Relaxed structures: amorphous Ge43Se40Te17

A learned potential made each cell by melting and quenching, and DFT then relaxed it at 0 K.

A cell of the glass, with its volume free (Ge43Se40Te17), relaxed in r2SCAN+rVV10:
100
Lattice="14.17 0 0 0 14.17 0 0 0 14.17" pbc="T T T"
Se 5.849 13.709 0.164
Ge 11.994 0.662 0.317
Ge 3.651 12.188 0.578
Te 12.4 12.291 0.638
Ge 0.555 8.033 0.714
Ge 8.19 8.579 1.034
Ge 13.576 4.918 1.145
Se 9.662 6.637 1.084
Ge 5.454 1.596 1.317
Se 7.481 2.823 1.425
Ge 6.161 5.947 1.395
Ge 4.661 9.396 1.598
Se 0.475 2.848 1.814
Se 9.848 10.123 1.908
Se 2.065 13.503 2.082
Se 4.119 4.916 2.384
Ge 12.626 1.821 2.53
Te 10.77 3.723 2.553
Ge 10.773 8.065 2.594
Ge 13.249 8.098 2.685
Se 8.705 13.585 2.668
Te 2.699 8.072 3.031
Te 6.595 8.193 3.18
Se 5.115 12.054 3.348
Ge 8.164 1.729 3.618
Se 13.513 10.23 3.731
Te 5.244 1.31 4.018
Ge 2.812 12.308 3.978
Ge 5.341 3.962 4.141
Se 13.881 6.285 4.2
Ge 12.973 14.1 4.207
Ge 1.669 10.089 4.266
Se 7.553 4.877 4.488
Ge 11.629 5.242 4.501
Ge 6.782 10.884 4.817
Ge 9.513 13.08 4.792
Se 1.927 3.033 4.977
Te 10.124 7.294 5.046
Se 10.302 10.838 5.111
Se 10.992 0.544 5.638
Ge 0.589 1.154 5.69
Se 4.469 5.148 6.199
Ge 13.195 7.888 6.255
Se 5.01 10.114 6.335
Se 7.62 13.148 6.345
Te 2.36 13.387 6.283
Te 11.901 3.779 6.543
Ge 6.919 5.109 6.776
Te 1.605 9.097 6.796
Se 13.266 12.573 6.893
Ge 2.913 3.423 7.135
Ge 11.192 11.471 7.241
Se 7.449 3.007 7.653
Ge 13.294 5.697 7.725
Se 7.755 6.97 7.845
Se 0.208 1.628 8.056
Ge 0.081 10.79 8.183
Ge 9.032 12.433 8.176
Ge 0.837 3.941 8.385
Te 4.051 1.449 8.452
Se 12.101 9.67 8.558
Ge 5.501 10.483 8.604
Se 7.916 10.448 9.185
Se 8.633 0.269 9.394
Se 4.431 8.534 9.41
Ge 5.896 2.97 9.496
Ge 9.847 4.408 9.539
Se 4.81 12.491 9.653
Te 11.804 6.261 9.814
Se 0.95 12.224 9.854
Se 11.536 2.386 10.054
Se 5.13 5.106 10.336
Ge 6.965 6.953 10.342
Se 0.81 8.588 10.497
Se 11.893 12.87 10.536
Te 1.382 3.712 10.937
Ge 2.991 11.471 10.92
Ge 10.388 0.451 11.024
Se 7.008 2.155 11.428
Ge 3.184 9.002 11.554
Ge 8 11.663 11.59
Ge 13.219 2.826 11.794
Te 8.882 5.496 11.847
Ge 13.844 6.167 11.927
Te 9.864 9.711 12.106
Ge 13.8 9.756 12.245
Ge 4.578 0.509 12.296
Ge 11.854 11.378 12.402
Ge 6.451 4.325 12.568
Se 6.042 10.602 12.657
Se 2.484 13.112 12.65
Se 13.78 0.859 12.891
Ge 6.957 8.384 12.953
Se 12.208 4.435 13.189
Te 9.609 1.022 13.402
Se 12.623 7.982 13.404
Te 3.656 2.52 13.884
Se 4.851 7.442 14.004
Se 1.251 10.153 14.036
Te 1.71 5.848 14.104

A cell of the glass, with its volume free (Ge43Se40Te17), relaxed in r2SCAN+rVV10:
100
Lattice="14.4008 0 0 0 14.4008 0 0 0 14.4008" pbc="T T T"
Te 13.255 5.154 0.464
Se 4.53 8.637 0.451
Te 8.984 8.441 0.635
Se 6.554 5.282 0.908
Se 12.678 1.195 0.956
Ge 0.459 11.131 1.086
Se 8.818 11.976 1.127
Se 4.983 12.673 1.118
Ge 7.166 13.652 1.149
Se 12.479 11.569 1.271
Ge 4.629 6.509 1.587
Se 2.641 5.221 1.804
Te 3.498 0.2 1.926
Te 10.01 4.344 1.91
Ge 8.363 6.355 2.073
Se 7.524 0.794 2.853
Se 1.89 10.867 2.931
Se 6.459 9.78 3.28
Ge 8.355 11.27 3.431
Se 14.299 13.888 3.468
Se 4.908 3.37 3.804
Ge 5.232 1.015 3.851
Se 4.852 6.81 3.945
Ge 7.126 7.581 3.906
Se 10.191 9.75 3.937
Ge 2.182 13.04 4.073
Te 0.278 3.595 4.264
Ge 12.107 12.698 4.316
Ge 11.125 4.129 4.394
Se 11.561 6.632 4.391
Ge 13.711 1.311 4.971
Te 11.203 0.824 5.133
Ge 2.449 1.987 5.105
Ge 7.991 13.224 5.084
Se 5.513 12.52 5.175
Se 8.736 3.938 5.26
Se 1.041 8.167 5.424
Ge 3.313 9.024 6.038
Ge 5.694 3.755 6.149
Ge 9.364 9.248 6.115
Ge 2.47 5.378 6.15
Se 7.821 7.468 6.169
Ge 4.435 0.149 6.268
Te 13.271 11.434 6.467
Ge 12.124 6.726 6.635
Ge 5.876 10.473 6.589
Se 6.586 1.35 6.684
Se 0.726 0.992 6.9
Ge 1.387 12.913 7.018
Se 3.406 3.139 7.099
Se 4.326 6.997 7.15
Te 8.407 11.34 7.315
Ge 14.347 7.419 7.363
Ge 9.372 3.92 7.508
Se 10.921 8.526 7.768
Te 11.865 4.463 7.947
Se 2.519 10.228 8.171
Te 1.023 5.308 8.414
Ge 11.493 11.438 8.544
Ge 4.626 11.561 8.592
Se 9.42 1.849 8.679
Se 3.621 13.695 8.694
Te 12.155 14.246 8.663
Ge 7.041 1.623 9.102
Te 7.754 5.316 9.157
Ge 0.107 13.046 9.257
Ge 5.517 3.738 9.574
Ge 4.196 6.754 9.625
Ge 14.268 8.57 9.567
Se 7.38 13.732 9.818
Ge 2.324 8.468 9.902
Ge 10.561 6.805 10.245
Se 6.048 8.4 10.191
Te 13.414 10.867 10.539
Ge 5.072 10.451 10.793
Se 0.652 0.24 11.039
Ge 12.705 0.537 11.12
Te 13.178 6.783 11.116
Ge 8.504 3.719 11.284
Te 9.749 9.194 11.495
Se 12.168 2.772 11.717
Se 2.788 10.042 11.805
Ge 6.261 13.687 11.882
Se 4.289 0.514 12.046
Te 5.968 4.199 12.211
Se 2.459 6.209 12.412
Se 9.98 5.586 12.528
Se 6.471 11.383 12.491
Se 11.583 13.304 12.467
Ge 8.022 7.355 12.716
Ge 11.253 7.844 13.32
Se 1.412 2.726 13.369
Se 7.644 0.514 13.488
Ge 2.605 8.301 13.534
Ge 13.428 2.792 13.747
Ge 5.397 1.917 13.802
Se 0.946 12.901 13.954
Ge 1.388 4.974 14.181
Te 0.193 8.801 14.342
Ge 13.04 13.458 14.312

A cell of the glass, with its volume free (Ge43Se40Te17), relaxed in r2SCAN+rVV10:
100
Lattice="14.2554 0 0 0 14.2554 0 0 0 14.2554" pbc="T T T"
Ge 0.983 12.405 0.01
Se 8.708 0.076 0.454
Te 4.385 6.488 0.625
Ge 11.784 11.764 0.604
Ge 7.021 12.692 0.661
Ge 12.59 7.3 0.839
Ge 1.848 5.851 0.883
Te 13.089 14.102 1.045
Se 5.062 1.584 1.347
Te 7.866 7.935 1.339
Se 1.774 3.505 1.428
Se 11.2 5.297 1.519
Ge 9.914 10.16 1.552
Se 7.479 4.169 2.029
Ge 1.725 9.217 2.012
Ge 5.218 4.903 2.523
Ge 9.743 6.748 2.685
Se 0.687 6.842 2.695
Ge 6.907 1.975 2.88
Ge 8.794 0.239 2.979
Se 14.239 10.713 2.965
Te 11.263 2.417 3.072
Te 11.554 8.645 3.111
Se 6.98 12.413 3.1
Ge 3.634 3.037 3.153
Ge 5.987 8.724 3.212
Ge 0.231 4.037 3.452
Ge 9.012 11.131 3.712
Se 3.84 13.582 3.816
Se 3.159 9.674 3.991
Se 0.683 1.315 4.051
Te 5.829 6.437 4.607
Ge 12.646 0.924 4.714
Ge 8.483 6.06 4.747
Se 12.408 12.848 4.726
Ge 7.658 9.499 5.016
Ge 1.135 10.445 5.045
Se 5.895 2.544 5.069
Te 2.255 4.664 5.186
Ge 4.121 0.964 5.431
Ge 11.109 3.699 5.416
Ge 10.16 12.455 5.504
Se 12.399 5.685 5.786
Ge 3.861 12.02 5.819
Ge 2.029 2.164 5.966
Se 8.825 4.067 5.99
Se 9.116 7.886 6.229
Se 14.177 8.711 6.176
Se 8.946 0.079 6.286
Se 1.438 12.285 6.457
Se 12.095 1.994 6.749
Se 6.731 10.806 6.819
Se 3.562 9.027 7.222
Se 10.674 11.022 7.368
Se 4.724 14.026 7.438
Se 6.05 6.595 8.038
Ge 1.435 8.419 7.998
Se 1.198 1.639 8.069
Ge 12.909 5.616 8.191
Ge 8.537 10.917 8.413
Te 1.233 5.825 8.522
Ge 8.523 6.715 8.622
Ge 9.44 0.127 8.656
Se 8.555 2.359 8.874
Se 4.62 3.275 8.859
Ge 5.286 9.008 9.016
Ge 2.773 14.154 9.055
Te 12.27 3.397 9.411
Te 11.791 7.653 9.386
Se 11.627 14.121 9.572
Se 7.982 12.848 9.725
Ge 5.341 5.242 9.86
Se 0.96 9.626 9.985
Te 8.492 9.044 10.17
Te 4.631 11.873 10.302
Ge 4.202 1.629 10.605
Ge 3.286 9.477 10.6
Ge 8.03 2.85 11.118
Se 3.694 6.309 11.148
Ge 1.793 4.667 11.186
Se 7.286 5.129 11.227
Ge 12.898 11.256 11.467
Te 0.383 13.495 11.724
Ge 10.432 0.151 11.781
Ge 11.767 4.301 11.783
Ge 12.232 6.742 11.789
Se 6.399 1.264 11.913
Se 3.181 2.596 12.598
Se 10.774 12.037 12.607
Ge 12.715 0.73 12.836
Te 0.62 6.733 12.822
Ge 5.089 11.309 12.79
Te 9.693 3.353 13.075
Te 13.6 3.179 13.244
Se 10.963 8.076 13.205
Te 3.151 9.646 13.235
Se 7.359 10.83 13.471
Ge 5.471 3.151 13.592
Se 13.669 10.452 13.847
Se 4.776 13.166 14.237

A cell of the glass, with its volume free (Ge43Se40Te17), relaxed in r2SCAN+rVV10:
100
Lattice="14.2995 0 0 0 14.2995 0 0 0 14.2995" pbc="T T T"
Ge 14.178 10.299 0.099
Te 8.752 11.355 0.293
Te 6.608 0.702 0.385
Se 8.235 7.212 0.457
Ge 11.783 4.223 0.625
Se 1.737 6.377 0.648
Te 9.282 3.597 0.811
Ge 1.763 8.782 0.946
Ge 6.341 12.371 1.127
Se 12.182 9.332 1.238
Ge 8.083 9.245 1.674
Se 4.071 3.236 2.053
Te 11.396 0.289 2.168
Se 0.846 1.872 2.192
Ge 8.667 5.732 2.278
Se 5.778 9.44 2.385
Ge 5.419 1.36 2.74
Ge 8.042 1.157 2.928
Se 12.426 4.318 2.939
Se 0.349 12.011 2.998
Ge 12.975 2.063 3.206
Ge 3.809 6.876 3.241
Se 2.532 8.985 3.211
Te 3.828 13.503 3.244
Ge 11.64 10.255 3.331
Se 6.717 4.943 3.354
Ge 2.285 3.2 3.608
Ge 9.505 8.987 3.643
Ge 12.39 12.603 3.619
Te 7.697 12.8 3.659
Se 10.215 6.709 3.828
Se 1.571 5.416 4.095
Ge 1.352 14.178 4.397
Ge 5.987 9.427 4.759
Ge 0.802 10.494 5.101
Ge 5.571 13.066 5.181
Se 12.768 9.656 5.319
Se 8.613 2.25 5.52
Ge 6.081 2.316 5.474
Se 2.727 2.04 5.646
Ge 7.012 6.103 5.571
Se 4.79 7.493 5.551
Se 8.213 9.499 5.595
Te 12.829 1.774 5.829
Se 4.714 11.013 6.041
Ge 12.861 13.367 5.986
Se 12.716 5.732 6.184
Ge 0.676 4.958 6.389
Te 0.955 12.823 6.853
Se 5.643 0.278 6.972
Se 5.563 4.432 6.999
Ge 0.909 2.574 7.254
Se 9.139 5.129 7.512
Se 9.138 13.325 7.589
Ge 9.102 1.406 7.729
Ge 11.402 12.61 7.825
Te 1.913 6.611 7.947
Te 10.334 8.214 8.086
Ge 12.758 7.091 8.205
Te 14.213 9.386 8.287
Ge 7.223 4.526 8.715
Ge 11.753 10.284 8.664
Se 7.39 10.716 8.842
Se 11.014 2.269 8.95
Ge 6.091 8.527 8.984
Ge 5.042 11.732 8.962
Ge 10.952 4.891 9.144
Se 3.956 9.586 9.492
Te 7.32 1.995 9.62
Se 12.655 13.618 9.581
Se 3.542 2.969 9.661
Ge 0.149 6.44 9.987
Se 14.004 3.98 10.139
Se 0.937 0.81 10.794
Ge 7.366 5.542 11.01
Se 11.008 10.419 10.976
Se 1.611 11.331 10.984
Ge 9.647 2.357 11.173
Se 3.382 6.681 11.189
Ge 7.967 11.122 11.345
Se 9.694 5.13 11.38
Ge 11.438 12.712 11.383
Ge 3.766 4.406 11.473
Te 6.954 8.036 11.616
Ge 3.165 1.322 11.654
Te 5.514 12.626 11.688
Te 9.105 13.695 11.906
Ge 0.721 13.232 12.177
Ge 0.12 4.182 12.432
Se 14.155 8.66 12.495
Ge 3.382 11.45 12.565
Te 6.085 4.011 12.701
Se 2.323 3.371 13.169
Ge 4.792 7.144 13.199
Se 12.878 13.062 13.241
Ge 14.208 6.496 13.412
Se 12.913 2.65 13.543
Se 3.906 9.488 13.881
Se 11.932 6.403 14.128
Te 2.409 13.286 14.175

A cell of the glass, with its volume free (Ge43Se40Te17), relaxed in r2SCAN+rVV10:
100
Lattice="14.3038 0 0 0 14.3038 0 0 0 14.3038" pbc="T T T"
Ge 3.235 1.312 0.269
Ge 13.331 3.665 0.729
Se 9.615 1.767 0.775
Ge 6.906 10.835 0.836
Se 8.135 8.858 1.023
Se 8.874 5.471 1.163
Se 13.837 7.539 1.469
Ge 14.156 0.381 1.757
Se 5.602 3.685 1.782
Ge 6.58 5.863 1.793
Ge 11.626 12.316 1.921
Se 0.677 2.573 2.095
Te 2.246 13.518 2.052
Ge 12.725 5.573 2.228
Se 2.967 5.941 2.519
Ge 4.136 8.295 2.78
Se 13.553 10.989 2.883
Ge 10.366 5.709 2.997
Te 5.573 11.28 3.053
Ge 9.671 1.321 3.173
Ge 7.195 2.553 3.222
Se 12.373 0.101 3.303
Ge 1.001 7.069 3.309
Ge 7.834 9.118 3.583
Se 9.978 11.426 3.72
Ge 7.47 13.121 3.738
Se 6.313 6.989 3.88
Te 5.407 0.666 3.953
Se 10.582 3.569 4.23
Se 13.94 5.388 4.318
Ge 9.794 7.601 4.523
Te 2.107 9.02 4.556
Ge 12.023 10.617 4.608
Se 12.025 8.305 5.126
Se 6.742 3.739 5.308
Ge 2.213 0.537 5.888
Ge 8.953 4.148 5.938
Se 0.039 1.959 5.982
Ge 7.077 12.242 6.1
Ge 11.123 13.833 6.34
Ge 5.64 0.929 6.567
Se 9.256 6.381 6.584
Te 7.232 9.727 6.572
Se 12.515 11.823 6.606
Se 3.971 6.811 6.869
Se 3.712 2.254 7.213
Se 5.062 12.994 7.239
Ge 0.527 4.193 7.329
Ge 4.573 9.222 7.478
Se 9.562 2.677 7.721
Se 8.819 13.208 7.692
Se 12.438 4.333 7.773
Ge 7.778 1.121 7.919
Te 14.178 8.087 8.046
Se 1.471 13.521 7.965
Ge 14.034 0.876 8.113
Te 10.482 9.104 8.488
Se 11.931 0.151 8.686
Se 6.354 4.452 8.788
Ge 4.775 6.256 8.982
Ge 12.332 6.247 9.21
Ge 2.973 0.979 9.308
Ge 12.76 10.381 9.277
Se 6.005 8.26 9.406
Te 0.815 2.59 9.739
Ge 8.709 10.857 9.807
Se 9.474 5.704 10.014
Ge 1.373 7.967 10.139
Te 2.548 10.213 10.111
Se 7.43 1.065 10.29
Te 2.81 5.846 10.682
Ge 6.534 3.249 10.839
Ge 10.38 7.827 10.855
Se 10.638 12.021 11.019
Se 5.599 11.56 11.407
Ge 4.638 0.186 11.483
Ge 4.616 9.201 11.497
Te 11.296 2.275 11.562
Ge 12.5 9.092 11.619
Ge 13.194 5.274 11.683
Te 4.164 2.919 11.797
Se 8.435 9.101 11.821
Ge 9.885 4.416 11.966
Se 0.015 7.559 12.206
Se 2.23 0.002 12.552
Se 7.687 3.988 12.796
Ge 9.889 10.751 12.874
Se 0.434 4.066 13.175
Se 11.338 5.784 13.292
Ge 5.088 11.82 13.713
Se 11.686 9.545 13.844
Te 0.686 10.718 13.78
Se 13.208 14.291 13.901
Te 5.429 6.942 13.999
Ge 2.612 12.37 13.965
Ge 11.774 1.926 14.126
Te 5.732 0.078 14.209
Ge 2.733 6.312 14.258
Te 2.986 9.077 14.295
Te 8.703 12.552 14.296

A cell of the glass, with its volume free (Ge43Se40Te17), relaxed in r2SCAN+rVV10:
100
Lattice="14.2491 0 0 0 14.2491 0 0 0 14.2491" pbc="T T T"
Se 11.507 12.338 0.008
Te 3.58 8.219 0.569
Se 6.001 2.385 0.876
Ge 7.111 0.241 1.12
Se 9.538 8.485 1.215
Te 1.208 11.432 1.339
Te 0.307 6.937 1.497
Se 9.366 0.818 1.64
Ge 6.294 5.771 1.569
Ge 11.978 8.628 1.772
Ge 13.025 12.243 1.811
Te 1.726 3.139 1.945
Te 9.002 5.108 2.177
Ge 9.453 10.7 2.437
Ge 3.489 1.091 2.532
Te 6.456 8.371 2.73
Se 6.149 13.015 2.707
Ge 2.483 5.597 2.971
Ge 1.629 13.521 2.974
Ge 13.138 5.261 3.091
Se 13.492 14.188 3.085
Ge 8.951 2.593 3.203
Se 11.902 10.722 3.319
Se 5.045 4.827 3.758
Se 11.949 7.319 4.059
Ge 9.616 6.738 4.241
Ge 8.561 9.062 4.246
Se 11.069 2.57 4.302
Ge 0.565 2.527 4.425
Se 7.063 2.07 4.56
Ge 5.064 7.057 4.603
Se 2.924 8.168 4.742
Ge 7.154 13.892 4.698
Se 9.376 13.066 4.931
Se 2.051 12.208 5.014
Te 0.791 5.181 5.118
Te 3.005 1.74 5.328
Ge 4.613 11.264 5.25
Se 9.183 5.594 6.321
Se 7.435 9.772 6.279
Ge 10.475 3.605 6.36
Se 5.689 13.239 6.397
Ge 9.086 11.449 6.696
Ge 3.797 4.009 6.842
Se 11.149 10.329 6.766
Ge 0.077 8.013 6.932
Ge 2.494 13.773 6.902
Te 5.729 6.849 7.101
Ge 3.478 8.217 7.12
Se 12.725 3.463 7.217
Te 14.127 14.172 7.598
Se 9.402 1.917 7.662
Te 3.918 10.664 7.81
Te 5.661 2.203 8.007
Se 12.299 7.033 8.063
Se 1.88 6.993 8.348
Se 2.222 3.534 8.744
Te 0.066 10.226 8.717
Se 8.851 12.482 8.812
Ge 11.737 11.574 8.875
Ge 11.665 1.883 9.094
Ge 13.337 5.05 9.16
Se 7.524 5.131 9.5
Ge 7.83 2.711 9.629
Ge 9.614 8.033 9.565
Ge 3.808 2.24 9.848
Ge 0.621 0.091 10.064
Se 11.048 4.175 10.133
Se 7.247 8.923 10.131
Ge 6.984 11.425 10.17
Ge 13.096 8.334 10.294
Te 3.237 13.872 10.313
Se 11.077 9.825 10.642
Ge 1.648 10.702 11.037
Se 3.555 8.793 11.061
Te 0.15 2.349 11.241
Se 13.722 12.725 11.424
Se 6.31 0.445 11.695
Ge 8.151 5.495 11.746
Se 10.536 0.752 11.803
Se 4.388 3.577 11.754
Se 9.944 7.026 11.914
Se 1.339 5.674 12.243
Ge 10.823 3.077 12.265
Te 8.697 11.72 12.348
Ge 2.087 7.84 12.732
Ge 7.706 8.683 12.655
Se 0.303 9.447 12.731
Se 6.32 6.451 12.857
Ge 2.557 12.695 12.918
Se 8.593 3.506 12.967
Ge 5.163 9.381 12.955
Ge 12.497 14.176 13
Ge 4.914 1.738 13.102
Ge 13.396 6.237 13.322
Ge 6.798 13.082 13.34
Se 4.785 11.754 13.826
Ge 14.238 1.605 13.863
Se 2.983 0.67 13.997
Te 12.436 3.655 14.246
